Relaxed structures from a DFT study of gaseous B(CF3)Cl2; name: dichloro(trifluoromethyl)borane

They can include metastable forms and fragments. An ion may have rearranged or come apart. Learned potentials proposed many of the starting structures.

The neutral form of B(CF3)Cl2 (1 B, 1 C, 2 Cl and 3 F atoms, singlet), relaxed in ωB97X-D3(BJ):
7
pbc="F F F"
B -0.173 -0.066 -0.881
F -0.1 1.278 1.13
C 0.146 0.016 0.705
F -0.615 -0.81 1.442
F 1.429 -0.261 0.994
Cl -1.749 -0.545 -1.393
Cl 1.062 0.387 -1.997

The cation of B(CF3)Cl2 (1 B, 1 C, 2 Cl and 3 F atoms, charge +1, doublet), relaxed in ωB97X-D3(BJ):
7
pbc="F F F"
B -0.314 -0.481 -1.073
F -0.153 1.602 0.741
C 0.256 0.379 0.795
F -0.418 -0.38 1.601
F 1.536 0.251 0.883
Cl 0.906 -1.493 -1.535
Cl -1.814 0.122 -1.412

The anion of B(CF3)Cl2 (1 B, 1 C, 2 Cl and 3 F atoms, charge -1, doublet), relaxed in ωB97X-D3(BJ):
7
pbc="F F F"
B -0.448 0.352 -0.787
F 0.684 1.034 1.321
C 0.107 -0.022 0.674
F -0.861 -0.481 1.522
F 1.075 -1.006 0.71
Cl -1.368 -1.021 -1.582
Cl 0.812 1.144 -1.858

The neutral form of B(CF3)Cl (1 B, 1 C, 1 Cl and 3 F atoms, doublet), relaxed in ωB97X-D3(BJ):
6
pbc="F F F"
B 0.082 -0.07 1.191
F -0.78 -0.649 -1.043
C -0.153 0.327 -0.355
F -0.875 1.448 -0.517
F 1.049 0.533 -0.941
Cl 0.675 -1.59 1.665

The cation of B(CF3)Cl (1 B, 1 C, 1 Cl and 3 F atoms, charge +1, singlet), relaxed in ωB97X-D3(BJ):
6
pbc="F F F"
B 0.23 -0.514 0.851
F -0.887 -0.475 -1.26
C -0.132 0.301 -0.497
F -0.79 1.398 -0.156
F 0.997 0.607 -1.117
Cl 0.582 -1.317 2.179

The anion of B(CF3)Cl (1 B, 1 C, 1 Cl and 3 F atoms, charge -1, singlet), relaxed in ωB97X-D3(BJ):
6
pbc="F F F"
B -0.604 0.119 1.203
F -0.368 -0.768 -1.177
C -0.045 0.278 -0.352
F -0.548 1.378 -0.991
F 1.315 0.423 -0.455
Cl 0.25 -1.429 1.773
